Relaxed structures: I4/mmm In(101) on P3121 IrGe4(10-11)

12 cells of In(101) on 2 of IrGe4(10-11), with [010] along [2-1-1-3]; the film is strained by +3.9% and −1.3% in the plane and −1.9% along its normal. The learned potential PET-MAD placed the film on the substrate, for up to three pairs of terminations. DFT then relaxed up to 6 Å on each side of the interface, with the rest of the substrate held and the rest of the film rigid, and the same atoms of each slab alone.

The interface (Ge72In60Ir18), relaxed in r2SCAN+rVV10:
150
Lattice="3.103 9.4553 0 -12.4121 0 0 0 0 38.4" pbc="T T F"
Ge -5.515 6.223 6.79
Ge 0.691 6.223 6.79
Ge -9.16 8.835 6.754
Ge -2.954 8.835 6.754
Ge -8.261 1.258 6.879
Ge -2.055 1.258 6.879
Ge -6.627 8.539 7.234
Ge -0.421 8.539 7.234
Ge -9.258 6.462 7.952
Ge -3.052 6.462 7.952
Ge -7.296 4.594 8.287
Ge -1.09 4.594 8.287
Ge -10.595 3.149 8.506
Ge -4.389 3.149 8.506
Ge -6.157 1.354 8.649
Ge 0.049 1.354 8.649
Ir -8.353 2.448 9.32
Ir -2.146 2.448 9.32
Ir -5.046 5.452 9.276
Ir 1.16 5.452 9.276
Ir -8.293 8.572 9.254
Ir -2.087 8.572 9.254
Ge -9.091 0.071 9.57
Ge -2.885 0.071 9.57
Ge -4.278 7.713 10.145
Ge 1.928 7.713 10.145
Ge -7.143 6.593 10.178
Ge -0.937 6.593 10.178
Ge -9.06 4.735 10.339
Ge -2.854 4.735 10.339
Ge -11.571 0.248 11.445
Ge -5.365 0.248 11.445
Ge -9.79 2.27 11.435
Ge -6.935 2.275 11.436
Ge -3.584 2.27 11.435
Ge -0.729 2.275 11.436
Ge -5.425 4.317 11.467
Ge 0.781 4.317 11.467
Ge -5.972 9.37 12.591
Ge 0.234 9.37 12.591
Ge -7.399 6.293 12.699
Ge -1.193 6.293 12.699
Ge -4.033 7.415 12.723
Ge 2.173 7.415 12.723
Ge -9.176 4.497 13.061
Ge -2.97 4.497 13.061
Ir -8.326 2.18 13.589
Ir -2.12 2.18 13.589
Ir -5.223 5.432 13.734
Ir 0.983 5.432 13.734
Ir -8.172 8.534 13.662
Ir -1.966 8.534 13.662
Ge -6.06 3.098 14.254
Ge 0.148 3.096 14.26
Ge -7.141 0.191 14.633
Ge -0.937 0.19 14.633
Ge -10.484 1.305 14.619
Ge -4.28 1.306 14.62
Ge -5.964 7.717 14.753
Ge 0.238 7.717 14.758
Ge -8.525 3.311 15.824
Ge -2.317 3.311 15.824
Ge -6.699 5.346 15.843
Ge -3.817 5.367 15.846
Ge -0.497 5.351 15.848
Ge -10.023 5.365 15.851
Ge -8.461 7.398 15.905
Ge -2.257 7.392 15.902
Ge -5.946 2.901 16.943
Ge 0.258 2.908 16.946
Ge -10.178 0.975 17.137
Ge -3.988 0.968 17.135
Ge 1.89 9.343 17.176
Ge -4.318 9.351 17.171
Ge -6.048 7.546 17.666
Ge 0.156 7.542 17.685
Ir -5.237 5.194 17.92
Ir 0.963 5.192 17.936
Ir -8.137 2.213 18.048
Ir -1.938 2.199 18.046
Ir -8.315 8.514 18.168
Ir -2.121 8.508 18.162
Ge -9.286 6.245 18.58
Ge -3.086 6.256 18.59
Ge -4.106 3.13 18.843
Ge -7.475 4.518 18.806
Ge -1.294 4.52 18.809
Ge -10.303 3.14 18.852
Ge -6.052 1.212 19.19
Ge 0.185 1.233 19.171
In -6.62 8.445 20.49
In -0.431 8.466 20.46
In -5.281 5.656 20.697
In 0.804 5.651 20.718
In -9.667 8.171 20.769
In -3.448 8.226 20.808
In -2.079 1.587 20.886
In -8.342 1.688 20.879
In -8.444 5.082 21.419
In -11.317 2.705 21.525
In -5.158 2.712 21.539
In -2.238 4.636 21.513
In -7.888 7.52 23.442
In -1.477 8.842 23.384
In -1.033 0.082 23.697
In -10.167 1.079 23.774
In -5.827 5.09 23.829
In 0.776 6.632 23.849
In -4.732 8.344 23.769
In -7.003 1.944 23.86
In -3.33 2.201 23.873
In -0.335 3.612 24.025
In -9.403 4.343 24.081
In -2.677 6.008 24.061
In -11.967 0.134 26.518
In -8.605 0.921 26.518
In -5.243 1.709 26.518
In -1.882 2.497 26.518
In -10.932 3.285 26.518
In -7.571 4.073 26.518
In -4.209 4.861 26.518
In -0.848 5.649 26.518
In -9.898 6.437 26.518
In -6.536 7.225 26.518
In -3.175 8.013 26.518
In 0.187 8.801 26.518
In -6.732 0.416 29.093
In -3.371 1.204 29.093
In -0.009 1.992 29.093
In -9.06 2.78 29.093
In -5.698 3.568 29.093
In -2.337 4.356 29.093
In 1.025 5.144 29.093
In -8.025 5.932 29.093
In -4.664 6.72 29.093
In -1.302 7.508 29.093
In 2.059 8.296 29.093
In -6.991 9.083 29.093
In -1.496 0.7 31.774
In -10.547 1.488 31.774
In -7.185 2.276 31.774
In -3.824 3.064 31.774
In -0.462 3.852 31.774
In -9.513 4.64 31.774
In -6.151 5.428 31.774
In -2.789 6.216 31.774
In 0.572 7.004 31.774
In -8.478 7.792 31.774
In -5.117 8.58 31.774
In -1.755 9.367 31.774

The strained slab of I4/mmm In(101) alone (In60), relaxed in r2SCAN+rVV10:
60
Lattice="3.103 9.4553 0 -12.4121 0 0 0 0 24" pbc="T T F"
In -6.359 0.089 6.762
In -2.989 0.884 6.766
In 0.372 1.668 6.759
In -8.687 2.446 6.76
In -5.32 3.237 6.761
In -1.953 4.033 6.761
In 1.405 4.825 6.757
In -7.653 5.597 6.759
In -4.286 6.388 6.754
In -0.925 7.188 6.755
In 2.435 7.978 6.753
In -6.619 8.744 6.755
In -1.103 0.408 9.426
In -10.158 1.18 9.423
In -6.802 1.98 9.425
In -3.429 2.78 9.428
In -0.063 3.558 9.424
In -9.135 4.345 9.424
In -5.77 5.127 9.423
In -2.401 5.928 9.422
In 0.952 6.719 9.424
In -8.094 7.488 9.425
In -4.734 8.274 9.424
In -1.372 9.083 9.424
In -8.287 0.704 11.991
In -4.925 1.492 11.991
In -1.563 2.28 11.991
In -10.614 3.068 11.991
In -7.252 3.856 11.991
In -3.891 4.644 11.991
In -0.529 5.432 11.991
In -9.58 6.22 11.991
In -6.218 7.008 11.991
In -2.856 7.796 11.991
In 0.505 8.584 11.991
In -8.545 9.372 11.991
In -6.414 0.199 14.566
In -3.052 0.987 14.566
In 0.309 1.775 14.566
In -8.741 2.563 14.566
In -5.38 3.351 14.566
In -2.018 4.139 14.566
In 1.344 4.926 14.566
In -7.707 5.714 14.566
In -4.345 6.502 14.566
In -0.984 7.29 14.566
In 2.378 8.078 14.566
In -6.673 8.866 14.566
In -1.178 0.483 17.247
In -10.229 1.271 17.247
In -6.867 2.059 17.247
In -3.505 2.847 17.247
In -0.144 3.635 17.247
In -9.194 4.423 17.247
In -5.833 5.211 17.247
In -2.471 5.999 17.247
In 0.891 6.787 17.247
In -8.16 7.574 17.247
In -4.798 8.362 17.247
In -1.437 9.15 17.247

The interface (Ge72In60Ir18), relaxed in r2SCAN+rVV10:
150
Lattice="3.103 9.4553 0 -12.4121 0 0 0 0 38.4" pbc="T T F"
Ge -9.162 6.456 6.788
Ge -2.956 6.456 6.788
Ge -7.204 4.513 7.024
Ge -0.998 4.513 7.024
Ge -10.597 3.09 7.182
Ge -4.391 3.09 7.182
Ge -6.246 1.3 7.317
Ge -0.04 1.3 7.317
Ir -5.016 5.4 7.896
Ir 1.19 5.4 7.896
Ir -8.372 8.587 7.87
Ir -2.166 8.587 7.87
Ge -9.234 0.12 8
Ge -3.027 0.12 8
Ir -8.351 2.445 7.993
Ir -2.145 2.445 7.993
Ge -7.076 6.661 8.715
Ge -0.869 6.661 8.715
Ge -4.4 7.778 8.669
Ge 1.806 7.778 8.669
Ge -9.028 4.737 8.939
Ge -2.822 4.737 8.939
Ge -11.546 0.259 10.017
Ge -5.34 0.259 10.017
Ge -9.807 2.232 10.026
Ge -3.601 2.232 10.026
Ge -6.912 2.256 10.028
Ge -0.706 2.256 10.028
Ge -5.421 4.298 10.042
Ge 0.785 4.298 10.042
Ge -5.958 9.35 11.092
Ge 0.248 9.35 11.092
Ge -7.389 6.306 11.235
Ge -1.183 6.306 11.235
Ge -4.04 7.421 11.237
Ge 2.166 7.421 11.237
Ge -9.173 4.502 11.584
Ge -2.967 4.502 11.584
Ir -8.326 2.18 12.141
Ir -2.12 2.18 12.141
Ir -8.172 8.534 12.214
Ir -1.966 8.534 12.214
Ir -5.223 5.432 12.287
Ir 0.983 5.432 12.287
Ge -6.073 3.115 12.815
Ge 0.133 3.115 12.815
Ge -7.136 0.197 13.153
Ge -0.93 0.197 13.153
Ge -10.502 1.319 13.177
Ge -4.296 1.319 13.177
Ge -5.972 7.697 13.285
Ge 0.234 7.697 13.285
Ge -8.534 3.289 14.402
Ge -2.309 3.259 14.421
Ge -10.051 5.32 14.408
Ge -6.705 5.321 14.413
Ge -3.834 5.307 14.412
Ge -0.508 5.31 14.408
Ge -8.512 7.391 14.43
Ge -2.295 7.375 14.419
Ge 0.228 2.948 15.584
Ge -5.985 2.959 15.559
Ge -10.262 1.04 15.702
Ge -4.046 1.031 15.712
Ge -4.329 9.371 15.672
Ge 1.886 9.373 15.693
Ge -6.083 7.567 16.078
Ge 0.133 7.561 16.075
Ir -5.269 5.221 16.54
Ir 0.926 5.214 16.521
Ir -8.191 2.172 16.635
Ir -1.967 2.141 16.692
Ir -8.364 8.508 16.712
Ir -2.158 8.489 16.689
Ge -9.208 6.162 16.997
Ge -2.999 6.163 17.01
Ge -10.262 3.243 17.642
Ge -4.053 3.238 17.581
Ge -7.48 4.447 17.591
Ge -1.27 4.455 17.611
Ge -6.003 1.278 17.721
Ge 0.268 1.332 17.8
Ge -0.672 8.323 18.748
Ge -8.435 0.904 18.791
Ge 0.949 6.222 18.819
Ge -5.308 6.363 18.792
Ge 2.594 8.279 18.843
Ge -6.878 8.374 18.769
Ge -2.234 0.849 18.886
Ge -3.586 8.339 18.864
In -4.926 2.577 20.192
In -10.351 4.061 20.397
In -1.401 4.438 20.377
In -7.184 4.752 20.364
In -11.516 1.035 20.734
In -8.027 2.009 21.248
In -4.07 5.564 21.214
In -8.836 7.115 21.167
In -2.371 9.242 21.21
In -0.252 7.011 21.434
In -2.168 1.738 21.475
In -5.782 8.413 21.584
In 0.373 3.469 22.981
In -6.013 4.973 23.468
In -8.95 4.215 23.59
In -3.602 3.071 23.741
In 1.685 6.764 23.743
In -0.555 0.512 23.776
In -9.755 1.183 23.772
In -6.414 1.654 23.81
In -3.819 7.769 23.793
In -0.625 9.162 23.779
In -1.619 5.571 23.896
In -7.578 7.584 23.941
In -7.626 0.705 26.42
In -4.264 1.492 26.42
In -0.903 2.28 26.42
In -9.953 3.068 26.42
In -6.592 3.856 26.42
In -3.23 4.644 26.42
In 0.132 5.432 26.42
In -8.919 6.22 26.42
In -5.557 7.008 26.42
In -2.196 7.796 26.42
In 1.166 8.584 26.42
In -7.884 9.372 26.42
In -5.753 0.199 28.995
In -2.392 0.987 28.995
In -11.442 1.775 28.995
In -8.081 2.563 28.995
In -4.719 3.351 28.995
In -1.357 4.139 28.995
In -10.408 4.927 28.995
In -7.046 5.715 28.995
In -3.685 6.503 28.995
In -0.323 7.291 28.995
In -9.373 8.079 28.995
In -6.012 8.867 28.995
In -0.517 0.483 31.676
In -9.568 1.271 31.676
In -6.206 2.059 31.676
In -2.845 2.847 31.676
In 0.517 3.635 31.676
In -8.533 4.423 31.676
In -5.172 5.211 31.676
In -1.81 5.999 31.676
In 1.551 6.787 31.676
In -7.499 7.575 31.676
In -4.137 8.363 31.676
In -0.776 9.151 31.676
